Relaxed surfaces of MnTiH (Pmma)

Miller indices refer to the conventional cell with roughly a = 9.1 Å, b = 2.9 Å, c = 4.7 Å. A slab's termination, or an adsorbate's site, needn't be the most stable one. Unless it was free, the lattice is the bulk crystal's, which may come from another functional.

A (001) slab (16 H, 16 Mn and 16 Ti atoms, net moment 2.5 μB), relaxed in r2SCAN with the first 24 atoms held:
48
Lattice="2.9086 0 0 0 9.1484 0 0 0 32.8246" pbc="T T F"
H 0 5.706 12.14
H 0 8.017 12.14
Mn 0 2.287 12.29
Ti 1.454 0 12.992
Ti 1.454 4.574 12.992
Mn 0 6.861 13.695
H 0 1.132 13.844
H 0 3.443 13.844
Ti 1.454 2.287 14.88
Mn 0 0 15.387
Mn 0 4.574 15.387
Ti 1.454 6.861 15.895
H 0 5.706 16.93
H 0 8.017 16.93
Mn 0 2.287 17.08
Ti 1.454 0 17.782
Ti 1.454 4.574 17.782
Mn 0 6.861 18.485
H 0 1.132 18.634
H 0 3.443 18.634
Ti 1.454 2.287 19.67
Mn 0 0 20.177
Mn 0 4.574 20.177
Ti 1.454 6.861 20.685
Mn 0 2.287 7.461
H 0 5.522 7.49
H 0 8.2 7.49
Ti 1.454 4.631 8.352
Ti 1.454 9.092 8.352
Mn 0 6.861 8.746
H 0 1.126 9.072
H 0 3.448 9.072
Ti 1.454 2.287 10.092
Mn 0 0.01 10.642
Mn 0 4.564 10.642
Ti 1.454 6.861 11.025
H 0 5.696 21.743
H 0 8.026 21.743
Mn 0 2.287 21.846
Ti 1.454 0.025 22.598
Ti 1.454 4.549 22.598
Mn 0 6.861 23.3
H 0 1.152 23.469
H 0 3.422 23.469
Ti 1.454 2.287 24.407
Mn 0 4.594 25.021
Mn 0 9.129 25.021
Ti 1.454 6.861 25.445

A (001) slab (16 H, 16 Mn and 16 Ti atoms, net moment 2.9 μB), relaxed in r2SCAN with the first 27 atoms held:
48
Lattice="2.9086 0 0 0 9.1484 0 0 0 34.0099" pbc="T T F"
Mn 0 6.861 12.14
H 0 1.132 12.29
H 0 3.443 12.29
Ti 1.454 2.287 13.325
Mn 0 0 13.833
Mn 0 4.574 13.833
Ti 1.454 6.861 14.34
H 0 5.706 15.376
H 0 8.017 15.376
Mn 0 2.287 15.525
Ti 1.454 0 16.228
Ti 1.454 4.574 16.228
Mn 0 6.861 16.93
H 0 1.132 17.08
H 0 3.443 17.08
Ti 1.454 2.287 18.115
Mn 0 0 18.623
Mn 0 4.574 18.623
Ti 1.454 6.861 19.13
H 0 5.706 20.166
H 0 8.017 20.166
Mn 0 2.287 20.315
Ti 1.454 0 21.018
Ti 1.454 4.574 21.018
Mn 0 6.861 21.72
H 0 1.132 21.87
H 0 3.443 21.87
Mn 0 6.861 7.406
Ti 1.454 2.287 8.531
Mn 0 0.03 9.035
Mn 0 4.544 9.035
Ti 1.454 6.861 9.579
H 0 5.713 10.61
H 0 8.009 10.61
Mn 0 2.287 10.699
Ti 1.454 0.004 11.436
Ti 1.454 4.57 11.436
Ti 1.454 2.287 22.983
Mn 0 4.6 23.374
Mn 0 9.122 23.374
Ti 1.454 6.861 23.933
H 0 5.694 24.975
H 0 8.029 24.975
Mn 0 2.287 25.279
Ti 1.454 0.092 25.607
Ti 1.454 4.483 25.607
H 0 0.852 26.6
H 0 3.723 26.6

A (101) slab (24 H, 24 Mn and 24 Ti atoms), relaxed in r2SCAN with the first 28 atoms held:
72
Lattice="2.9086 0 0 0 20.6531 0 0 0 27.0492" pbc="T T F"
H 0 9.823 10.982
H 0 20.149 10.982
H 0 4.339 11.594
H 0 14.666 11.594
Ti 1.454 2.941 11.824
Mn 0 8.105 11.824
Ti 1.454 13.268 11.824
Mn 0 18.431 11.824
H 0 1.544 12.054
H 0 11.87 12.054
Ti 1.454 0.04 12.435
Ti 1.454 10.366 12.435
H 0 6.386 12.665
H 0 16.713 12.665
Mn 0 4.642 13.507
Mn 0 14.968 13.507
Mn 0 1.83 13.945
Ti 1.454 6.994 13.945
Mn 0 12.157 13.945
Ti 1.454 17.32 13.945
Mn 0 9.346 14.384
Mn 0 19.672 14.384
H 0 7.601 15.225
H 0 17.927 15.225
Ti 1.454 3.621 15.456
Ti 1.454 13.948 15.456
H 0 2.117 15.837
H 0 12.444 15.837
H 0 3.587 7.238
H 0 13.913 7.238
H 0 6.169 7.292
H 0 16.495 7.292
Mn 0 0.054 7.563
Mn 0 10.381 7.563
Ti 1.454 5.014 7.776
Ti 1.454 15.34 7.776
Ti 1.454 2.304 8.189
Ti 1.454 12.631 8.189
H 0 8.67 8.468
H 0 18.996 8.468
Mn 0 6.883 9.137
Mn 0 17.209 9.137
Ti 1.454 9.253 9.659
Ti 1.454 19.579 9.659
Mn 0 4.031 9.784
Mn 0 14.358 9.784
Mn 0 1.248 10.154
Mn 0 11.575 10.154
Ti 1.454 5.869 11.153
Ti 1.454 16.196 11.153
Ti 1.454 0.708 16.06
Mn 0 5.878 16.063
Ti 1.454 11.035 16.06
Mn 0 16.204 16.063
H 0 9.627 16.298
H 0 19.953 16.298
Ti 1.454 8.135 16.701
Ti 1.454 18.462 16.701
H 0 4.146 16.958
H 0 14.472 16.958
Mn 0 2.403 17.639
Mn 0 12.729 17.639
Ti 1.454 4.842 18.239
Ti 1.454 15.168 18.239
Mn 0 9.994 18.277
Mn 0 20.321 18.277
Mn 0 7.155 18.719
Mn 0 17.482 18.719
Ti 1.454 1.771 19.44
H 0 5.448 19.4
Ti 1.454 12.098 19.44
H 0 15.775 19.4

A (100) slab (16 H, 16 Mn and 16 Ti atoms), relaxed in r2SCAN with the first 18 atoms held:
48
Lattice="2.9086 0 0 0 9.58 0 0 0 31.8413" pbc="T T F"
H 0 1.543 13.08
H 0 6.333 13.08
Mn 0 0 14.211
Ti 1.454 2.395 14.211
Mn 0 4.79 14.211
Ti 1.454 7.185 14.211
H 0 3.247 15.343
H 0 8.037 15.343
Mn 0 1.693 16.498
Ti 1.454 4.283 16.498
Mn 0 6.483 16.498
Ti 1.454 9.073 16.498
H 0 3.247 17.654
H 0 8.037 17.654
Mn 0 0 18.785
Ti 1.454 2.395 18.785
Mn 0 4.79 18.785
Ti 1.454 7.185 18.785
Mn 0 1.728 7.357
Ti 1.454 4.202 7.362
Mn 0 6.518 7.357
Ti 1.454 8.992 7.362
H 0 3.279 8.482
H 0 8.069 8.482
Ti 1.454 2.404 9.629
Mn 0 4.787 9.62
Ti 1.454 7.194 9.629
Mn 0 9.577 9.62
H 0 1.542 10.763
H 0 6.332 10.763
Ti 1.454 0.505 11.921
Mn 0 3.095 11.919
Ti 1.454 5.295 11.921
Mn 0 7.885 11.919
H 0 1.526 19.931
H 0 6.316 19.931
Mn 0 3.097 21.033
Mn 0 7.887 21.033
Ti 1.454 0.567 21.144
Ti 1.454 5.357 21.144
H 0 1.555 22.22
H 0 6.345 22.22
Ti 1.454 2.513 23.272
Ti 1.454 7.303 23.272
Mn 0 4.718 23.438
Mn 0 9.508 23.438
H 0 3.081 24.403
H 0 7.871 24.403

A (211) slab (40 H, 40 Mn and 40 Ti atoms), relaxed in r2SCAN with the first 28 atoms held:
120
Lattice="10.8412 0 0 3.1214 10.7645 0 0 0 25.3182" pbc="T T F"
H 1.344 0.928 11.415
H 2.905 6.31 11.415
H 4.815 4.24 11.719
H 6.376 9.622 11.719
Mn 11.211 4.09 12.339
Mn 12.771 9.473 12.339
Ti 10.43 1.573 12.428
Ti 11.991 6.955 12.428
H 8.675 0.374 12.496
H 10.235 5.757 12.496
Mn 2.299 2.024 12.659
Mn 7.72 2.024 12.659
Ti 3.08 4.716 12.659
Ti 8.5 4.716 12.659
Mn 3.86 7.407 12.659
Mn 9.281 7.407 12.659
Ti 4.64 10.098 12.659
Ti 10.061 10.098 12.659
H 6.765 3.674 12.822
H 8.326 9.057 12.822
Ti 5.01 2.476 12.89
Ti 6.57 7.858 12.89
Mn 5.79 5.341 12.979
Mn 7.351 10.723 12.979
H 12.186 5.191 13.599
H 13.746 10.573 13.599
H 3.254 3.121 13.903
H 4.815 8.503 13.903
H 8.586 0.118 7.493
H 6.307 1.062 7.496
H 10.146 5.5 7.493
H 7.867 6.444 7.496
H 0.898 2.609 8.03
H 2.458 7.991 8.03
Mn 1.877 0.866 8.105
Mn 3.438 6.248 8.105
Ti 2.707 3.792 8.168
Mn 5.44 4.275 8.237
Ti 4.268 9.174 8.168
Mn 7.001 9.657 8.237
Ti 10.002 1.458 8.296
Ti 11.562 6.841 8.296
Ti 4.749 1.649 8.434
Ti 8.382 4.814 8.385
Ti 6.31 7.031 8.434
Ti 9.942 10.196 8.385
Mn 7.347 2.254 8.545
Mn 10.869 4.224 8.482
Mn 8.907 7.637 8.545
Mn 12.43 9.606 8.482
H 2.93 2.06 9.265
H 4.491 7.442 9.265
H 6.398 5.361 9.578
H 7.959 10.744 9.578
Mn 1.936 5.229 10.146
Mn 3.496 10.611 10.146
Ti 1.142 2.641 10.212
Ti 2.703 8.023 10.212
H 10.21 1.484 10.299
H 11.77 6.867 10.299
Mn 9.276 3.135 10.437
Mn 10.837 8.517 10.437
Ti 3.084 0.439 10.462
Ti 8.468 0.476 10.483
Mn 3.861 3.154 10.497
Ti 4.645 5.821 10.462
Ti 10.029 5.858 10.483
Mn 5.421 8.536 10.497
Ti 6.601 3.61 10.65
H 8.334 4.794 10.616
Ti 8.162 8.992 10.65
H 9.895 10.176 10.616
Mn 5.796 1.074 10.813
Mn 7.356 6.456 10.813
Mn 9.644 2.975 14.505
Mn 11.205 8.358 14.505
Ti 8.838 0.439 14.669
H 8.667 4.637 14.702
Ti 10.399 5.821 14.669
H 10.227 10.02 14.702
Mn 0.738 0.895 14.821
Ti 6.971 3.573 14.835
Mn 2.298 6.277 14.821
Ti 8.532 8.955 14.835
Mn 6.164 0.914 14.881
Ti 1.514 3.61 14.856
Mn 7.724 6.296 14.881
Ti 3.075 8.992 14.856
H 5.23 2.564 15.019
H 6.791 7.947 15.019
Ti 3.456 1.408 15.106
Ti 5.017 6.79 15.106
Mn 4.224 4.203 15.172
Mn 5.784 9.585 15.172
H 10.602 4.07 15.74
H 12.163 9.452 15.74
H 1.668 1.989 16.053
H 3.229 7.371 16.053
Mn 8.093 1.794 16.774
Mn 6.131 5.208 16.836
Mn 9.654 7.177 16.774
Mn 7.692 10.59 16.836
Ti 10.691 2.4 16.884
Ti 8.619 4.617 16.934
Ti 12.252 7.782 16.884
Ti 10.18 9.999 16.934
Ti 5.438 2.59 17.022
Ti 6.999 7.973 17.022
Ti 1.891 0.257 17.15
Mn 11.56 5.156 17.081
Ti 3.452 5.639 17.15
Mn 13.121 10.538 17.081
Mn 2.722 3.183 17.214
Mn 4.282 8.565 17.214
H 3.701 1.44 17.288
H 5.262 6.822 17.288
H 9.133 2.987 17.822
H 6.854 3.931 17.826
H 10.694 8.369 17.822
H 8.415 9.313 17.826

A (201) slab (16 H, 16 Mn and 16 Ti atoms, net moment 4 μB), relaxed in r2SCAN with the first 18 atoms held:
48
Lattice="2.9086 0 0 0 13.2465 0 0 0 27.9324" pbc="T T F"
Ti 1.454 8.265 11.962
H 0 9.811 12.082
Ti 1.454 4.586 12.312
Ti 1.454 11.209 12.312
H 0 12.607 12.542
Ti 1.454 0.907 12.663
Mn 0 6.673 13.481
H 0 4.751 13.719
Mn 0 2.854 13.966
Mn 0 9.477 13.966
H 0 0.957 14.213
Mn 0 12.281 14.451
Ti 1.454 4.8 15.27
H 0 6.347 15.39
Ti 1.454 1.122 15.62
Ti 1.454 7.745 15.62
H 0 9.143 15.85
Ti 1.454 10.69 15.971
Mn 0 3.182 7.318
H 0 7.84 7.672
Mn 0 5.985 7.784
H 0 13.207 8.6
Ti 1.454 11.712 8.751
Ti 1.454 1.393 8.974
Ti 1.454 7.957 8.956
H 0 2.783 9.253
Ti 1.454 4.346 9.36
Mn 0 10.156 10.206
H 0 8.226 10.37
Mn 0 12.941 10.637
Mn 0 6.316 10.677
H 0 4.419 10.893
Mn 0 2.492 11.111
Mn 0 3.187 16.763
H 0 1.299 17.097
Mn 0 6.014 17.225
Mn 0 12.617 17.3
H 0 10.727 17.543
Mn 0 8.794 17.76
Ti 1.454 1.475 18.545
Ti 1.454 4.258 18.864
Ti 1.454 10.847 19.005
Ti 1.454 7.092 19.243
H 0 2.814 19.335
H 0 5.527 19.7
Mn 0 12.986 20.071
H 0 11.027 20.351
Mn 0 9.056 20.557

A (102) slab (40 H, 40 Mn and 40 Ti atoms), relaxed in r2SCAN with the first 48 atoms held:
120
Lattice="2.9086 0 0 0 37.8268 0 0 0 26.2965" pbc="T T F"
Ti 1.454 2.605 10.926
Mn 0 12.062 10.926
H 0 17.973 10.878
Ti 1.454 21.519 10.926
Mn 0 30.975 10.926
H 0 36.886 10.878
H 0 6.152 10.973
H 0 25.065 10.973
H 0 1.295 11.463
H 0 20.208 11.463
Mn 0 9.421 11.984
Ti 1.454 14.146 11.996
Mn 0 28.334 11.984
Ti 1.454 33.059 11.996
Ti 1.454 7.03 12.084
Mn 0 16.487 12.084
Ti 1.454 25.944 12.084
Mn 0 35.401 12.084
Mn 0 4.64 12.184
Ti 1.454 18.828 12.172
Mn 0 23.553 12.184
Ti 1.454 37.742 12.172
H 0 12.766 12.705
H 0 31.679 12.705
Mn 0 1.999 13.243
H 0 7.909 13.195
Ti 1.454 11.456 13.243
Mn 0 20.912 13.243
H 0 26.823 13.195
Ti 1.454 30.369 13.243
H 0 15.002 13.29
H 0 33.915 13.29
H 0 10.145 13.78
H 0 29.058 13.78
Ti 1.454 4.083 14.313
Mn 0 18.271 14.301
Ti 1.454 22.996 14.313
Mn 0 37.184 14.301
Mn 0 6.424 14.401
Ti 1.454 15.881 14.401
Mn 0 25.337 14.401
Ti 1.454 34.794 14.401
Ti 1.454 8.765 14.489
Mn 0 13.49 14.501
Ti 1.454 27.678 14.489
Mn 0 32.404 14.501
H 0 2.703 15.022
H 0 21.616 15.022
Mn 0 10.662 7.325
Mn 0 29.576 7.325
Mn 0 5.701 7.402
Mn 0 17.738 7.441
Mn 0 24.615 7.402
Mn 0 36.651 7.441
Ti 1.454 1.133 7.584
Ti 1.454 7.984 7.614
Ti 1.454 20.046 7.584
Ti 1.454 26.898 7.614
H 0 13.852 8.212
H 0 32.765 8.212
Mn 0 3.191 8.628
H 0 9.082 8.577
Mn 0 22.105 8.628
H 0 27.995 8.577
Ti 1.454 12.701 8.703
H 0 16.312 8.73
Ti 1.454 31.615 8.703
H 0 35.225 8.73
H 0 11.371 9.153
H 0 30.285 9.153
Ti 1.454 5.338 9.643
Ti 1.454 24.252 9.643
Mn 0 0.596 9.667
Ti 1.454 17.127 9.734
Mn 0 19.509 9.667
Ti 1.454 36.041 9.734
Mn 0 7.644 9.827
Ti 1.454 9.973 9.819
Mn 0 14.737 9.828
Mn 0 26.558 9.827
Ti 1.454 28.886 9.819
Mn 0 33.651 9.828
H 0 3.929 10.414
H 0 22.843 10.414
Mn 0 10.883 15.545
Mn 0 29.797 15.545
Ti 1.454 1.382 15.554
H 0 4.905 15.637
H 0 16.782 15.563
Ti 1.454 20.296 15.554
H 0 23.819 15.637
H 0 35.695 15.563
H 0 0.051 16.133
H 0 18.965 16.133
Mn 0 3.397 16.697
Mn 0 8.104 16.704
Ti 1.454 12.995 16.652
Mn 0 15.252 16.719
Ti 1.454 17.671 16.679
Mn 0 22.31 16.697
Mn 0 27.017 16.704
Ti 1.454 31.908 16.652
Mn 0 34.165 16.719
Ti 1.454 36.585 16.679
Ti 1.454 5.776 16.753
Ti 1.454 24.689 16.753
H 0 11.489 17.39
H 0 30.403 17.39
Ti 1.454 10.095 17.621
Ti 1.454 29.008 17.621
H 0 6.603 17.72
H 0 25.516 17.72
H 0 13.75 17.75
H 0 32.663 17.75
Mn 0 0.933 17.936
Mn 0 19.847 17.936
H 0 9.138 18.397
H 0 28.051 18.397
Ti 1.454 3.195 18.597
Ti 1.454 22.108 18.597

A (111) slab (40 H, 40 Mn and 40 Ti atoms), relaxed in r2SCAN with the first 40 atoms held:
120
Lattice="9.5996 0 0 1.7625 11.0684 0 0 0 26.4476" pbc="T T F"
Ti 6.098 2.85 11.555
Ti 6.979 8.384 11.555
Mn 5.657 0.251 11.652
Mn 6.539 5.786 11.652
Mn 3.478 2.063 11.9
Ti 3.919 4.831 11.9
Mn 4.359 7.598 11.9
Ti 4.8 10.365 11.9
Mn 1.298 3.876 12.148
Mn 2.18 9.41 12.148
Ti 0.858 1.277 12.246
Ti 1.739 6.811 12.246
H 9.797 5.396 12.624
H 10.678 10.931 12.624
H 4.556 3.227 12.97
H 5.438 8.761 12.97
Mn 7.837 1.369 13.1
Ti 8.278 4.136 13.1
Mn 8.718 6.903 13.1
Ti 9.159 9.671 13.1
H 2.399 5.046 13.23
H 3.281 10.58 13.23
H 6.759 2.876 13.576
H 7.64 8.411 13.576
Ti 5.217 1.461 13.954
Ti 6.098 6.996 13.954
Mn 5.657 4.397 14.051
Mn 6.539 9.931 14.051
Mn 2.597 0.675 14.299
Ti 3.037 3.442 14.299
Mn 3.478 6.209 14.299
Ti 3.919 8.976 14.299
Mn 0.417 2.487 14.547
Mn 1.298 8.021 14.547
Ti 10.457 5.423 14.645
Ti 11.339 10.957 14.645
H 8.916 4.008 15.023
H 9.797 9.542 15.023
H 3.675 1.839 15.369
H 4.556 7.373 15.369
H 0.693 2.718 7.26
H 1.575 8.252 7.26
Mn 2.024 1.103 7.469
Mn 2.905 6.637 7.469
Ti 2.429 4.003 7.601
Ti 3.311 9.537 7.601
H 5.424 0.409 8.333
Ti 9.195 1.3 8.264
H 6.305 5.943 8.332
Ti 10.076 6.834 8.264
H 3.227 2.306 8.458
Mn 9.664 4.029 8.482
H 4.108 7.84 8.458
Mn 10.545 9.563 8.482
H 7.709 0.006 8.704
H 8.59 5.54 8.702
Ti 7.013 4.301 9.119
Ti 7.894 9.835 9.119
Mn 6.511 1.629 9.261
Mn 7.392 7.163 9.261
Ti 3.914 0.668 9.486
Mn 4.343 3.48 9.538
Ti 4.796 6.202 9.486
Mn 5.224 9.014 9.538
Mn 2.203 5.285 9.72
Mn 3.084 10.82 9.72
Ti 1.781 2.619 9.885
Ti 2.663 8.153 9.885
H 9.785 1.222 10.205
H 10.666 6.756 10.205
H 5.461 4.635 10.546
H 6.343 10.17 10.546
Mn 8.713 2.729 10.684
Ti 9.125 5.531 10.678
Mn 9.594 8.264 10.684
Ti 10.007 11.065 10.678
H 2.399 0.886 10.831
H 3.28 6.42 10.831
H 7.613 4.25 11.146
H 8.494 9.784 11.146
Ti 7.41 2.753 15.524
Mn 7.844 5.509 15.526
Ti 8.291 8.287 15.524
Mn 8.725 11.043 15.526
H 1.525 3.653 15.602
H 2.407 9.187 15.602
H 5.893 1.487 15.987
H 6.775 7.021 15.986
Ti 4.315 0.093 16.319
Ti 5.196 5.628 16.319
Mn 4.751 2.967 16.494
Mn 5.632 8.501 16.494
Ti 2.135 2.032 16.711
Mn 2.566 4.794 16.708
Ti 3.016 7.566 16.711
Mn 3.448 10.328 16.708
Mn 9.118 1.132 16.858
Mn 10 6.666 16.858
Ti 9.546 4.066 17.243
Ti 10.428 9.6 17.243
H 8.01 2.662 17.417
H 8.891 8.196 17.417
H 2.818 0.386 17.748
H 3.699 5.92 17.748
Mn 6.88 4.179 17.759
Mn 7.761 9.714 17.759
Ti 6.543 1.336 17.894
Ti 7.424 6.87 17.894
H 0.637 2.304 17.989
H 1.518 7.838 17.989
Mn 3.984 1.622 18.711
Ti 4.428 4.252 18.7
Mn 4.865 7.156 18.711
Ti 5.309 9.787 18.7
Ti 1.054 0.496 18.824
Ti 1.936 6.03 18.824
H 5.286 0.043 18.919
H 6.168 5.577 18.919
Mn 1.929 3.345 19.102
Mn 2.81 8.879 19.101

A (011) slab (40 H, 40 Mn and 40 Ti atoms), relaxed in r2SCAN:
120
Lattice="9.1484 0 0 0 11.2079 0 0 0 27.8598" pbc="T T F"
Ti 2.287 5.031 7.511
Ti 2.287 10.635 7.511
H 0.494 2.727 7.623
H 4.08 2.727 7.623
H 0.494 8.331 7.623
H 4.08 8.331 7.623
Mn 2.287 2.031 7.784
Mn 2.287 7.635 7.784
Ti 0.033 1.332 8.948
Ti 4.541 1.332 8.948
Ti 0.033 6.936 8.948
Ti 4.541 6.936 8.948
Mn 0.23 4.035 8.957
Mn 4.344 4.035 8.957
Mn 0.23 9.639 8.957
Mn 4.344 9.639 8.957
H 5.609 5.335 9.654
H 8.113 5.335 9.654
H 5.609 10.939 9.654
H 8.113 10.939 9.654
Mn 2.287 0.124 9.766
Mn 2.287 5.728 9.766
Ti 2.287 3.05 10.176
Ti 6.861 3.751 10.246
Ti 2.287 8.654 10.176
Ti 6.861 9.355 10.246
Mn 6.861 1.093 10.577
Mn 6.861 6.697 10.577
H 1.101 1.27 10.655
H 3.473 1.27 10.655
H 1.101 6.874 10.655
H 3.473 6.874 10.655
Mn 4.614 2.579 11.41
Mn 9.109 2.579 11.41
Ti 4.575 5.357 11.373
Ti 9.147 5.357 11.373
Mn 4.614 8.183 11.41
Mn 9.109 8.183 11.41
Ti 4.575 10.96 11.373
Ti 9.147 10.96 11.373
H 5.7 3.905 12.236
H 8.023 3.905 12.236
H 5.7 9.509 12.236
H 8.023 9.509 12.236
Ti 2.287 1.36 12.49
Mn 2.287 4 12.454
Ti 2.287 6.964 12.49
Mn 2.287 9.603 12.454
Ti 6.861 2.3 12.873
Ti 6.861 7.904 12.873
Mn 6.861 5.233 13.002
Mn 6.861 10.837 13.002
H 1.107 5.355 13.102
H 3.467 5.355 13.102
H 1.107 10.959 13.102
H 3.467 10.959 13.102
Mn 0 1.075 13.93
Mn 4.574 1.075 13.93
Ti 0 3.877 13.93
Ti 4.574 3.877 13.93
Mn 0 6.679 13.93
Mn 4.574 6.679 13.93
Ti 0 9.481 13.93
Ti 4.574 9.481 13.93
H 5.682 2.399 14.758
H 8.041 2.399 14.758
H 5.682 8.003 14.758
H 8.041 8.003 14.758
Mn 2.287 2.521 14.858
Mn 2.287 8.125 14.858
Ti 2.287 5.454 14.987
Ti 2.287 11.058 14.987
Ti 6.861 0.79 15.37
Mn 6.861 3.755 15.406
Ti 6.861 6.394 15.37
Mn 6.861 9.358 15.406
H 1.126 3.849 15.624
H 3.448 3.849 15.624
H 1.126 9.453 15.624
H 3.448 9.453 15.624
Mn 0.04 5.175 16.449
Mn 4.534 5.175 16.449
Mn 0.04 10.779 16.449
Mn 4.534 10.779 16.449
Ti 0.001 2.398 16.487
Ti 4.573 2.398 16.487
Ti 0.001 8.001 16.487
Ti 4.573 8.001 16.487
H 5.675 0.88 17.205
H 8.047 0.88 17.205
H 5.675 6.484 17.205
H 8.047 6.484 17.205
Mn 2.287 1.057 17.283
Mn 2.287 6.661 17.283
Ti 2.287 4.003 17.613
Ti 2.287 9.607 17.613
Ti 6.861 4.704 17.684
Ti 6.861 10.308 17.684
Mn 6.861 2.026 18.093
Mn 6.861 7.63 18.093
H 1.035 2.419 18.205
H 3.539 2.419 18.205
H 1.035 8.023 18.205
H 3.539 8.023 18.205
Ti 4.607 0.818 18.912
Ti 9.115 0.818 18.912
Mn 4.804 3.719 18.903
Mn 8.918 3.719 18.903
Ti 4.607 6.422 18.912
Ti 9.115 6.422 18.912
Mn 4.804 9.323 18.903
Mn 8.918 9.323 18.903
Mn 6.861 0.12 20.076
Mn 6.861 5.723 20.076
H 5.068 5.027 20.237
H 8.654 5.027 20.237
H 5.068 10.631 20.237
H 8.654 10.631 20.237
Ti 6.861 2.723 20.349
Ti 6.861 8.327 20.349

A (301) slab (40 H, 40 Mn and 40 Ti atoms, net moment 2.4 μB), relaxed in r2SCAN with the first 40 atoms held:
120
Lattice="2.9086 0 0 0 34.07 0 0 0 27.562" pbc="T T F"
Mn 0 8.754 11.475
Mn 0 25.789 11.475
H 0 14.757 11.706
H 0 31.792 11.706
Ti 1.454 16.251 12.124
Ti 1.454 33.286 12.124
Ti 1.454 2.893 12.495
Mn 0 11.41 12.495
Ti 1.454 19.928 12.495
Mn 0 28.445 12.495
Ti 1.454 6.569 12.865
Ti 1.454 23.604 12.865
H 0 8.063 13.284
H 0 25.098 13.284
Mn 0 14.066 13.515
Mn 0 31.101 13.515
H 0 15.998 13.655
H 0 33.033 13.655
Mn 0 0.872 13.781
Ti 1.454 9.39 13.781
Mn 0 17.907 13.781
Ti 1.454 26.425 13.781
H 0 2.782 13.907
H 0 19.817 13.907
Mn 0 4.713 14.047
Mn 0 21.748 14.047
H 0 10.716 14.278
H 0 27.751 14.278
Ti 1.454 12.21 14.697
Ti 1.454 29.245 14.697
Mn 0 7.37 15.067
Ti 1.454 15.887 15.067
Mn 0 24.404 15.067
Ti 1.454 32.922 15.067
Ti 1.454 2.529 15.438
Ti 1.454 19.564 15.438
H 0 4.023 15.856
H 0 21.058 15.856
Mn 0 10.026 16.088
Mn 0 27.061 16.088
Mn 0 2.394 7.335
H 0 16.515 7.566
Ti 1.454 28.54 7.563
Ti 1.454 14.949 7.948
Ti 1.454 31.407 8.058
H 0 32.968 8.073
Mn 0 5.057 8.349
Mn 0 22.168 8.385
H 0 6.964 8.488
H 0 24.118 8.501
Mn 0 26.049 8.515
Ti 1.454 0.323 8.644
H 0 19.013 8.561
Mn 0 8.909 8.681
Ti 1.454 17.495 8.741
H 0 27.991 8.81
H 0 10.865 8.858
Mn 0 12.826 8.902
H 0 1.652 9.149
Mn 0 29.671 9.127
Ti 1.454 3.162 9.559
Ti 1.454 20.168 9.583
Ti 1.454 6.907 9.837
Ti 1.454 24.031 9.842
Mn 0 32.474 9.947
Mn 0 15.45 10.009
Ti 1.454 10.648 10.206
Ti 1.454 27.626 10.281
H 0 12.078 10.738
H 0 29.161 10.77
Mn 0 1.072 10.932
Mn 0 18.136 10.986
H 0 20.059 11.026
H 0 3.001 11.069
Mn 0 4.915 11.22
Ti 1.454 13.423 11.191
Mn 0 21.982 11.191
Ti 1.454 30.482 11.196
H 0 6.821 11.303
H 0 23.886 11.289
Ti 1.454 5.354 16.324
H 0 11.948 16.251
Mn 0 13.859 16.334
H 0 28.985 16.261
Ti 1.454 22.385 16.37
Mn 0 30.886 16.362
H 0 15.765 16.493
H 0 32.812 16.526
Mn 0 0.653 16.608
Mn 0 17.698 16.649
H 0 6.666 16.819
H 0 23.733 16.811
Ti 1.454 8.152 17.308
Ti 1.454 25.176 17.345
Mn 0 3.371 17.534
Mn 0 20.352 17.614
Ti 1.454 11.874 17.685
Ti 1.454 28.894 17.735
Ti 1.454 15.552 18.006
Ti 1.454 32.685 17.964
H 0 17.055 18.42
Mn 0 6.021 18.575
Mn 0 23.004 18.633
H 0 34.058 18.629
H 0 24.951 18.694
Ti 1.454 1.489 18.826
H 0 7.872 18.786
Mn 0 26.891 18.878
Mn 0 9.787 19.009
H 0 11.728 19.01
Ti 1.454 18.357 18.988
H 0 28.819 19.088
Mn 0 13.626 19.211
Mn 0 30.759 19.204
Ti 1.454 4.093 19.582
Ti 1.454 20.986 19.703
H 0 2.486 19.988
H 0 19.495 19.965
Ti 1.454 7.522 20.121
Mn 0 16.246 20.244
